Relaxed surfaces of CdS2Nb2P2Ta (P-6m2)

Miller indices refer to the conventional cell with roughly a = 3.3 Å, c = 15.5 Å. A slab's termination, or an adsorbate's site, needn't be the most stable one. Unless it was free, the lattice is the bulk crystal's, which may come from another functional.

A (0001) slab (1 Cd, 2 Nb, 2 P, 2 S and 1 Ta atoms), relaxed in r2SCAN with the first 3 atoms held:
8
Lattice="3.3158 0 0 -1.6579 2.8716 0 0 0 27.4768" pbc="T T F"
Ta 0 0 12.342
P 0 1.914 13.992
Nb 0 0 15.67
S 0 1.914 7.439
Nb 0 0 8.986
P 0 1.914 10.694
S 0 1.914 17.241
Cd 0 1.914 19.957

A (10-12) slab (4 Cd, 8 Nb, 8 P, 8 S and 4 Ta atoms), relaxed in r2SCAN with the first 12 atoms held:
32
Lattice="3.3158 0 0 0 16.4084 0 0 0 25.3913" pbc="T T F"
S 1.658 0.272 10.849
S 0 10.441 11.584
Ta 0 5.189 11.665
P 1.658 3.307 11.984
Cd 0 13.058 12.561
Nb 0 8.307 12.83
P 1.658 6.4 13.139
Nb 1.658 1.066 13.19
S 0 15.675 13.539
S 1.658 9.436 14.274
Ta 1.658 4.184 14.355
P 0 2.302 14.674
P 1.658 8.281 7.711
Nb 0 10.117 7.699
S 0 1.339 8.029
Nb 1.658 3.129 7.957
S 1.658 11.559 8.756
Ta 1.658 6.186 9.062
P 0 4.343 9.294
Nb 1.658 9.335 10.082
Cd 1.658 13.925 10.424
Nb 0 2.084 10.452
P 0 7.388 10.47
Cd 1.658 12.668 14.949
Nb 1.658 7.305 15.535
Nb 0 0.091 15.894
P 0 5.394 15.929
Cd 0 10.774 16.427
S 1.658 14.777 16.42
Ta 0 3.147 16.884
S 0 8.327 17.088
P 1.658 1.474 17.374

A (11-21) slab (7 Cd, 14 Nb, 14 P, 14 S and 7 Ta atoms), relaxed in r2SCAN with the first 21 atoms held:
56
Lattice="5.7432 0 0 2.8716 15.4596 0 0 0 26.1389" pbc="T T F"
P 1.914 5.644 11.094
Ta 5.743 7.285 11.271
P 1.914 8.927 11.448
Nb 5.743 10.595 11.628
S 7.658 12.149 11.796
Cd 7.658 14.926 12.095
S 4.786 2.244 12.395
Nb 2.872 3.798 12.563
P 4.786 5.466 12.743
Ta 2.872 7.108 12.92
P 4.786 8.749 13.097
Nb 2.872 10.417 13.277
S 4.786 11.971 13.444
Cd 4.786 14.748 13.744
S 1.914 2.066 14.043
Nb 5.743 3.62 14.211
P 1.914 5.288 14.391
Ta 5.743 6.93 14.568
P 1.914 8.571 14.745
Nb 5.743 10.239 14.925
S 7.658 11.793 15.093
S 1.867 2.656 7.357
P 1.977 5.984 7.606
Nb 5.975 4.177 7.875
P 1.988 9.323 7.96
S 7.664 12.616 8.256
Ta 6.045 7.594 8.363
Nb 5.968 10.986 8.631
S 4.702 2.521 9.082
Nb 2.814 4.124 9.212
P 4.726 5.792 9.421
Cd 7.696 14.961 9.372
Ta 2.812 7.464 9.589
P 4.719 9.136 9.78
Nb 2.828 10.808 9.923
S 4.739 12.385 10.146
S 1.912 2.407 10.741
Nb 5.736 3.951 10.881
Cd 4.727 15.144 10.978
Cd 7.598 14.711 14.897
S 4.724 1.87 15.678
Nb 2.825 3.426 15.91
P 4.719 5.091 16.049
Ta 2.805 6.745 16.248
P 4.712 8.406 16.403
Cd 4.492 14.726 16.495
Nb 2.835 10.065 16.631
S 4.738 11.685 16.75
Nb 5.931 3.247 17.226
S 1.893 1.626 17.546
Ta 6.045 6.618 17.482
Cd 7.502 13.635 17.46
P 1.984 4.888 17.876
Nb 5.925 9.954 17.922
P 1.989 8.22 18.234
S 7.663 11.424 18.667

A (11-21) slab (14 Cd, 28 Nb, 28 P, 28 S and 14 Ta atoms), relaxed in r2SCAN with the first 42 atoms held:
112
Lattice="5.7432 0 0 0 30.9193 0 0 0 26.4385" pbc="T T F"
Nb 0 3.976 11.214
Nb 2.872 19.435 11.214
P 1.914 5.644 11.394
P 4.786 21.104 11.394
Ta 0 7.285 11.571
Ta 2.872 22.745 11.571
P 1.914 8.927 11.748
P 4.786 24.386 11.748
Nb 0 10.595 11.928
Nb 2.872 26.055 11.928
S 1.914 12.149 12.095
S 4.786 27.608 12.095
Cd 1.914 14.926 12.395
Cd 4.786 30.386 12.395
S 4.786 2.244 12.695
S 1.914 17.704 12.695
Nb 2.872 3.798 12.862
Nb 0 19.258 12.862
P 4.786 5.466 13.042
P 1.914 20.926 13.042
Ta 2.872 7.108 13.219
Ta 0 22.567 13.219
P 4.786 8.749 13.396
P 1.914 24.209 13.396
Nb 2.872 10.417 13.576
Nb 0 25.877 13.576
S 4.786 11.971 13.744
S 1.914 27.43 13.744
Cd 4.786 14.748 14.043
Cd 1.914 30.208 14.043
S 1.914 2.066 14.343
S 4.786 17.526 14.343
Nb 0 3.62 14.511
Nb 2.872 19.08 14.511
P 1.914 5.288 14.691
P 4.786 20.748 14.691
Ta 0 6.93 14.868
Ta 2.872 22.389 14.868
P 1.914 8.571 15.045
P 4.786 24.031 15.045
Nb 0 10.239 15.225
Nb 2.872 25.699 15.225
S 1.914 2.803 7.47
S 4.744 18.104 7.672
P 1.985 5.998 7.911
P 4.857 21.442 7.9
Nb 0.17 4.267 8.214
Nb 3.116 19.634 8.182
P 1.985 9.327 8.263
P 4.861 24.784 8.258
S 1.918 12.619 8.554
S 4.768 28.043 8.589
Cd 1.79 0.591 8.674
Ta 0.296 7.601 8.661
Ta 3.183 23.05 8.66
Nb 0.221 10.99 8.935
Nb 3.062 26.422 8.909
S 4.737 2.532 9.39
S 1.841 17.995 9.402
Nb 2.836 4.154 9.507
Nb 5.689 19.586 9.519
Cd 4.482 30.399 9.644
P 4.71 5.811 9.739
Cd 1.964 14.959 9.673
P 1.86 21.251 9.725
Ta 2.807 7.474 9.891
Ta 5.682 22.921 9.889
P 4.718 9.139 10.083
P 1.847 24.581 10.087
Nb 2.828 10.811 10.222
Nb 5.696 26.245 10.228
S 4.736 12.389 10.449
S 1.855 27.803 10.458
S 1.911 2.428 11.049
S 4.782 17.874 11.048
Cd 1.838 30.428 11.239
Cd 4.729 15.149 11.278
Cd 1.838 14.706 15.199
Cd 4.729 29.985 15.16
S 1.911 11.787 15.389
S 4.782 27.26 15.391
S 4.736 1.826 15.989
S 1.855 17.331 15.98
Nb 2.828 3.404 16.216
Nb 5.696 18.889 16.211
P 4.718 5.076 16.355
P 1.847 20.554 16.352
Ta 2.807 6.741 16.548
Ta 5.682 22.214 16.55
P 4.71 8.404 16.699
P 1.86 23.884 16.713
Cd 4.482 14.735 16.794
Cd 1.964 30.175 16.765
Nb 2.836 10.061 16.932
Nb 5.689 25.548 16.92
S 4.737 11.683 17.048
S 1.841 27.14 17.036
Nb 0.221 3.225 17.504
Nb 3.062 18.712 17.529
Ta 0.296 6.614 17.777
Cd 1.79 13.624 17.765
S 4.768 17.091 17.849
Ta 3.183 22.084 17.779
S 1.918 1.596 17.885
P 1.985 4.888 18.176
Nb 0.17 9.948 18.225
P 4.861 20.351 18.18
Nb 3.116 25.5 18.256
P 1.985 8.217 18.528
P 4.857 23.693 18.538
S 4.744 27.03 18.767
S 1.914 11.412 18.968

A (10-13) slab (5 Cd, 10 Nb, 10 P, 10 S and 5 Ta atoms), relaxed in r2SCAN with the first 15 atoms held:
40
Lattice="3.3158 0 0 1.6579 17.62 0 0 0 27.269" pbc="T T F"
P 3.316 3.392 11.61
Ta 1.658 5.3 11.582
S 1.658 10.503 12.304
Nb 3.316 0.992 12.46
S 3.316 16.781 12.531
P 3.316 6.272 13.225
Nb 1.658 8.204 13.21
Cd 1.658 12.94 13.67
P 1.658 1.988 14.115
Ta 3.316 3.896 14.087
S 3.316 9.099 14.809
S 1.658 15.377 15.036
Nb 3.316 17.208 14.965
P 1.658 4.868 15.73
Nb 3.316 6.8 15.715
S 1.658 2.116 7.368
Nb 3.316 3.89 7.584
P 3.316 8.924 8.12
Nb 1.658 10.727 8.344
P 1.658 4.846 9.11
Ta 3.316 6.686 9.168
S 3.316 11.952 9.631
Nb 1.658 2.466 9.882
S 3.316 0.644 9.968
Cd 1.658 15.68 9.995
Nb 3.316 9.617 10.637
P 1.658 7.655 10.747
Cd 3.316 13.889 11.521
Cd 3.316 12.242 15.946
P 3.316 0.613 16.531
Ta 1.658 2.51 16.593
S 1.658 7.664 17.341
Cd 1.658 10.267 17.298
Nb 1.658 15.854 17.468
S 3.316 14.072 17.758
P 3.316 3.429 18.348
Nb 1.658 5.399 18.302
Ta 3.316 1.067 18.87
P 3.316 16.968 19.154
S 3.316 6.178 19.863

A (10-13) slab (7 Cd, 14 Nb, 14 P, 14 S and 7 Ta atoms), relaxed in r2SCAN with the first 15 atoms held:
56
Lattice="3.3158 0 0 1.6579 17.62 0 0 0 32.2789" pbc="T T F"
P 1.658 1.988 14.115
Ta 3.316 3.896 14.087
S 3.316 9.099 14.809
S 1.658 15.377 15.036
Nb 3.316 17.208 14.965
P 1.658 4.868 15.73
Nb 3.316 6.8 15.715
Cd 3.316 11.536 16.175
P 3.316 0.584 16.62
Ta 1.658 2.492 16.592
S 1.658 7.695 17.314
S 3.316 13.973 17.541
Nb 1.658 15.804 17.47
P 3.316 3.464 18.235
Nb 1.658 5.396 18.22
S 1.658 2.088 7.368
Nb 3.316 3.86 7.587
P 3.316 8.864 8.06
Nb 1.658 10.676 8.284
P 1.658 4.805 9.125
Ta 3.316 6.645 9.155
S 3.316 11.925 9.553
Nb 1.658 2.42 9.887
S 3.316 0.588 9.973
Cd 1.658 15.558 10.349
Nb 3.316 9.575 10.562
P 1.658 7.624 10.729
P 3.316 3.379 11.595
Ta 1.658 5.292 11.601
Cd 3.316 13.595 11.746
S 1.658 10.478 12.191
Nb 3.316 1.018 12.455
S 3.316 16.797 12.533
P 3.316 6.284 13.237
Nb 1.658 8.213 13.19
Cd 1.658 12.764 14.042
Cd 1.658 10.252 18.298
Ta 3.316 1.1 19.113
P 3.316 16.817 19.12
S 3.316 6.288 19.818
Nb 3.316 14.417 19.988
S 1.658 12.589 20.123
Nb 3.316 3.987 20.728
Cd 3.316 9.729 20.706
P 1.658 2.076 20.779
P 1.658 15.446 21.554
Ta 3.316 17.339 21.613
Cd 1.658 7.595 21.902
S 1.658 4.908 22.333
Nb 1.658 13.079 22.529
S 3.316 11.288 22.785
Nb 1.658 2.642 23.323
P 3.316 0.661 23.372
Ta 1.658 15.92 23.892
P 3.316 14.204 24.215
S 3.316 3.405 24.879

A (10-11) slab (8 Cd, 16 Nb, 16 P, 16 S and 8 Ta atoms), relaxed in r2SCAN with the first 24 atoms held:
64
Lattice="6.6316 0 0 1.6579 15.6364 0 0 0 26.191" pbc="T T F"
S 1.658 1.516 11.299
S 4.974 1.516 11.299
Ta 3.316 6.5 11.256
Ta 6.632 6.5 11.256
P 1.658 4.701 11.894
P 4.974 4.701 11.894
Nb 3.316 9.772 11.868
Nb 6.632 9.772 11.868
P 1.658 7.947 12.5
P 4.974 7.947 12.5
S 1.658 11.132 13.095
S 4.974 11.132 13.095
Nb 1.658 2.7 13.468
Nb 4.974 2.7 13.468
Cd 1.658 13.879 13.609
Cd 4.974 13.879 13.609
S 3.316 0.988 14.122
S 6.632 0.988 14.122
Ta 1.658 5.972 14.079
Ta 4.974 5.972 14.079
P 3.316 4.174 14.717
P 6.632 4.174 14.717
Nb 1.658 9.245 14.69
Nb 4.974 9.245 14.69
S 1.699 11.671 7.105
Nb 1.564 3.898 7.926
Nb 5.072 3.883 7.944
S 3.309 2.169 8.17
S 6.632 2.08 8.309
Ta 1.754 6.953 8.507
Ta 4.879 7.018 8.645
Cd 1.674 13.821 8.747
Nb 1.655 10.361 8.97
P 3.313 5.195 9.116
P 6.637 5.309 9.124
Cd 4.971 15.282 9.053
Nb 4.968 10.222 9.201
P 6.675 8.463 9.598
P 3.255 8.518 9.685
S 3.32 11.66 10.245
S 6.626 11.652 10.248
Nb 3.315 3.228 10.599
Nb 6.634 3.236 10.582
Cd 3.271 14.354 11.237
Cd 6.683 14.353 11.23
P 3.327 7.416 15.306
P 6.621 7.416 15.307
Cd 3.314 14.034 15.918
Cd 6.633 14.034 15.918
S 3.309 10.575 16.007
S 6.639 10.574 16.008
Nb 3.315 2.199 16.317
Nb 6.633 2.197 16.318
Ta 3.287 5.441 16.875
Ta 6.661 5.442 16.875
S 1.659 0.569 17.201
S 4.974 0.566 17.2
P 4.974 3.677 17.536
Nb 3.464 8.641 17.489
Nb 6.482 8.641 17.49
P 1.658 3.677 17.571
P 4.974 6.74 18.149
P 1.658 7.084 18.141
S 4.972 9.886 18.894

A (11-20) slab (7 Cd, 14 Nb, 14 P, 14 S and 7 Ta atoms), relaxed in r2SCAN:
56
Lattice="5.7432 0 0 0 15.3705 0 0 0 24.8475" pbc="T T F"
P 1.971 5.994 7.247
P 1.971 9.376 7.247
S 1.864 2.571 7.333
S 1.864 12.799 7.333
Nb 0.239 4.247 7.735
Nb 0.239 11.124 7.735
Ta 0.293 7.685 7.827
Cd 1.765 0 8.252
Nb 2.81 4.305 9.05
Nb 2.81 11.065 9.05
S 4.709 2.721 9.094
P 4.715 5.992 9.061
Ta 2.806 7.685 9.057
P 4.715 9.378 9.061
S 4.709 12.649 9.094
Cd 4.658 0 9.662
Nb 5.735 4.334 10.734
Ta 5.732 7.685 10.737
Nb 5.735 11.036 10.734
S 1.91 2.798 10.782
P 1.914 6.028 10.76
P 1.914 9.342 10.76
S 1.91 12.572 10.782
Cd 1.931 0 11.033
Cd 4.853 0 12.424
S 4.775 2.795 12.424
Nb 2.871 4.375 12.424
P 4.794 6.021 12.424
Ta 2.865 7.685 12.424
P 4.794 9.349 12.424
Nb 2.871 10.996 12.424
S 4.775 12.575 12.424
Cd 1.931 0 13.815
S 1.91 2.798 14.065
Nb 5.735 4.334 14.114
P 1.914 6.028 14.088
Ta 5.732 7.685 14.111
P 1.914 9.342 14.088
Nb 5.735 11.036 14.114
S 1.91 12.572 14.065
Cd 4.658 0 15.185
S 4.709 2.721 15.753
Nb 2.81 4.305 15.798
P 4.715 5.992 15.786
Ta 2.806 7.685 15.79
P 4.715 9.378 15.786
Nb 2.81 11.065 15.798
S 4.709 12.649 15.753
Cd 1.765 0 16.595
Ta 0.293 7.685 17.021
Nb 0.239 4.247 17.113
Nb 0.239 11.124 17.113
S 1.864 2.571 17.514
S 1.864 12.799 17.514
P 1.971 5.994 17.6
P 1.971 9.376 17.6

A (11-22) slab (7 Cd, 14 Nb, 14 P, 14 S and 7 Ta atoms), relaxed in r2SCAN with the first 20 atoms held:
56
Lattice="5.7432 0 0 0 15.7241 0 0 0 26.6868" pbc="T T F"
P 1.914 5.199 11.375
Ta 0 6.813 11.723
Cd 4.786 14.675 11.723
P 1.914 8.427 12.071
S 4.786 1.682 12.312
Nb 0 10.067 12.425
Nb 2.872 3.21 12.641
S 1.914 11.595 12.754
P 4.786 4.85 12.995
Ta 2.872 6.464 13.343
Cd 1.914 14.326 13.343
P 4.786 8.077 13.692
S 1.914 1.332 13.933
Nb 2.872 9.718 14.045
Nb 0 2.86 14.262
S 4.786 11.245 14.375
P 1.914 4.5 14.616
Ta 0 6.114 14.964
Cd 4.786 13.976 14.964
P 1.914 7.728 15.312
S 1.814 2.568 7.327
P 1.974 5.885 7.924
Nb 0.179 4.118 8.058
Cd 0.821 0.444 8.576
P 1.992 9.155 8.636
Ta 0.301 7.403 8.852
S 4.669 2.323 9.067
S 1.962 12.294 9.263
Nb 2.791 3.892 9.355
Nb 0.195 10.719 9.454
P 4.703 5.525 9.739
Ta 2.801 7.156 10.066
P 4.721 8.777 10.441
Cd 1.793 14.51 10.565
S 1.918 2.035 10.718
Nb 2.833 10.412 10.748
Nb 5.735 3.551 10.994
S 4.737 11.955 11.116
S 4.737 0.972 15.571
Nb 5.735 9.376 15.693
Nb 2.833 2.515 15.938
S 1.918 10.892 15.969
Cd 1.793 14.141 16.121
P 4.721 4.15 16.246
Ta 2.801 5.771 16.621
P 4.703 7.402 16.948
Nb 0.195 2.208 17.233
Nb 2.791 9.035 17.332
S 1.962 0.633 17.424
S 4.669 10.604 17.62
Ta 0.301 5.524 17.835
P 1.992 3.772 18.051
Cd 0.821 12.484 18.111
Nb 0.179 8.809 18.629
P 1.974 7.043 18.763
S 1.814 10.36 19.359

A (10-11) slab (4 Cd, 8 Nb, 8 P, 8 S and 4 Ta atoms), relaxed in r2SCAN with the first 13 atoms held:
32
Lattice="3.3158 0 0 1.6579 15.6364 0 0 0 25.8188" pbc="T T F"
S 3.316 2.043 10.927
Ta 1.658 7.027 10.884
P 3.316 5.229 11.522
Nb 1.658 10.299 11.495
P 3.316 8.474 12.128
S 3.316 11.66 12.723
Nb 3.316 3.228 13.095
Cd 3.316 14.406 13.236
S 1.658 1.516 13.749
Ta 3.316 6.5 13.707
P 1.658 4.701 14.345
Nb 3.316 9.772 14.318
P 1.658 7.947 14.951
Nb 3.316 4.429 7.544
S 1.658 2.67 7.846
Ta 3.316 7.548 8.196
P 1.658 5.796 8.72
Nb 3.316 10.668 8.743
Cd 1.658 0.272 8.937
P 1.658 8.976 9.344
S 1.658 12.151 9.73
Nb 1.658 3.772 10.203
Cd 1.658 14.585 10.886
S 1.658 11.107 15.597
Cd 1.658 14.533 15.557
Nb 1.658 2.711 15.944
Ta 1.658 5.968 16.515
S 3.316 1.071 16.829
P 3.316 4.167 17.17
Nb 1.658 9.234 17.227
P 3.316 7.332 17.813
S 3.316 10.402 18.478

A (21-32) slab (10 Cd, 20 Nb, 20 P, 20 S and 10 Ta atoms), relaxed in r2SCAN with the first 30 atoms held:
80
Lattice="8.7728 0 0 -2.5065 15.523 0 0 0 25.5397" pbc="T T F"
Nb 5.013 3.707 10.818
P 1.253 8.739 10.798
S 6.893 2.109 10.957
Ta 5.013 7.003 11.283
S 1.253 11.947 11.251
P 6.893 5.317 11.411
Cd 1.253 14.714 11.642
Nb 5.013 10.299 11.749
Nb 1.88 3.555 11.892
P 6.893 8.587 11.872
S 3.76 1.957 12.032
S -1.88 11.796 12.326
Ta 1.88 6.851 12.358
P 3.76 5.166 12.485
Cd -1.88 14.562 12.716
Nb 1.88 10.147 12.823
P 3.76 8.435 12.947
Nb 7.52 3.403 12.967
S 0.627 1.805 13.107
Ta 7.52 6.699 13.433
S 3.76 11.644 13.4
P 0.627 5.014 13.56
Cd 3.76 14.41 13.791
Nb -1.253 9.995 13.898
Nb 4.386 3.251 14.042
P 0.627 8.283 14.022
S 6.266 1.653 14.182
Ta 4.386 6.547 14.507
S 0.627 11.492 14.475
P 6.266 4.862 14.635
S 7.504 2.481 7.603
P 1.525 8.795 7.576
S 2.195 12.235 7.589
Nb 0.226 10.854 7.705
Nb 5.812 4.012 7.887
P 7.59 5.796 8.015
Ta 5.788 7.399 8.494
P -1.175 9.069 8.594
Nb 5.72 10.6 8.64
S 4.263 2.375 8.763
Nb 2.491 4.04 8.778
S -1.3 12.324 8.916
Cd 2.175 14.308 9.087
P 4.332 5.583 9.205
Ta 2.5 7.324 9.18
Nb 2.428 10.58 9.508
Nb 8.093 3.866 9.684
S 1.218 2.262 9.833
P 4.311 8.925 9.784
S 4.375 12.073 10.091
Cd -1.281 15.001 10.052
Ta -0.654 7.162 10.178
P 1.209 5.474 10.32
Nb -0.629 10.481 10.628
Cd 4.413 14.864 11.065
Cd 0.613 14.512 14.41
Nb 4.337 9.866 14.969
P 6.247 8.164 15.051
Nb 1.195 3.112 15.157
S 3.09 1.545 15.334
Cd 6.169 14.604 15.443
Ta 1.204 6.408 15.612
P 3.113 4.692 15.743
S 6.243 11.303 15.663
Nb 1.184 9.713 16.088
Nb 6.888 2.92 16.21
P 3.081 8.053 16.208
Cd 2.834 13.727 16.318
S 0.029 1.4 16.534
Ta 6.933 6.254 16.577
Cd -0.253 13.111 16.709
S 3.103 11.136 16.778
P 0.021 4.55 16.873
Nb 6.942 9.389 17.025
Nb 4.212 2.798 17.101
Ta 4.264 6.235 17.261
P -0.028 7.788 17.329
S 5.647 1.029 17.448
S -0.111 10.893 17.915
P 5.734 4.518 18.12

A (21-31) slab (10 Cd, 20 Nb, 20 P, 20 S and 10 Ta atoms), relaxed in r2SCAN with the first 30 atoms held:
80
Lattice="8.7728 0 0 3.1332 15.4088 0 0 0 25.5839" pbc="T T F"
Cd 4.386 15.154 10.752
S 1.253 2.532 10.949
Ta 8.146 7.437 10.932
P 1.253 5.765 11.177
Nb 8.146 10.757 11.167
P 10.026 9.058 11.41
S 10.026 12.291 11.638
Nb 5.013 4.04 11.781
Cd 10.026 15.077 11.835
S 6.893 2.455 12.031
Ta 5.013 7.36 12.015
Nb 5.013 10.681 12.25
P 6.893 5.688 12.26
P 6.893 8.982 12.492
S 6.893 12.214 12.721
Nb 1.88 3.963 12.863
Cd 6.893 15.001 12.917
S 3.76 2.379 13.114
Ta 1.88 7.284 13.098
P 3.76 5.612 13.342
Nb 10.653 10.604 13.332
P 3.76 8.905 13.575
S 3.76 12.138 13.803
Nb 7.52 3.887 13.946
Cd 3.76 14.925 14
S 0.627 2.303 14.197
Ta 7.52 7.207 14.18
P 9.399 5.535 14.425
Nb 7.52 10.528 14.415
P 9.399 8.829 14.658
P 6.829 6.103 7.178
S 1.947 3.032 7.349
Nb 8.698 4.464 7.724
P 1.79 6.028 7.928
P 10.595 9.141 8.02
S 10.762 12.491 8.019
Ta 8.643 7.462 8.126
Nb 8.927 10.932 8.171
Cd 2.078 0.802 8.39
S 7.531 2.586 8.672
Nb 5.947 4.429 8.772
Ta 5.752 7.508 8.949
Nb 5.665 10.826 9.135
Cd 10.664 14.755 9.19
P 7.485 9.262 9.293
S 7.473 12.476 9.35
Nb 2.474 4.215 9.57
S 4.421 2.665 9.698
Ta 2.463 7.506 9.828
Nb 2.429 10.822 9.999
P 4.376 5.826 10.117
Cd 7.49 15.225 10.172
P 4.318 9.135 10.296
S 4.352 12.339 10.512
Nb 8.142 4.093 10.644
Cd 9.369 14.85 14.57
S 9.408 12.062 14.915
Nb 4.309 3.803 15.05
S 6.189 2.193 15.282
Ta 4.296 7.125 15.301
P 6.197 5.406 15.483
Nb 4.307 10.462 15.521
Cd 6.208 15.289 15.585
P 6.2 8.795 15.714
S 6.19 12.029 15.963
Nb 1.223 3.69 16.137
Ta 10.022 7.057 16.37
S 3.17 2.219 16.604
Nb 10.006 10.386 16.618
Cd 3.081 14.318 16.589
P 3.104 5.372 16.663
P 3.119 8.679 16.895
Nb 7.223 3.566 16.972
Ta 7.27 6.998 17.027
S 3.155 11.829 17.258
S 8.725 1.879 17.465
Nb 7.179 10.421 17.456
P 8.796 5.276 17.86
P 8.789 8.602 18.071
S 8.723 11.941 18.161
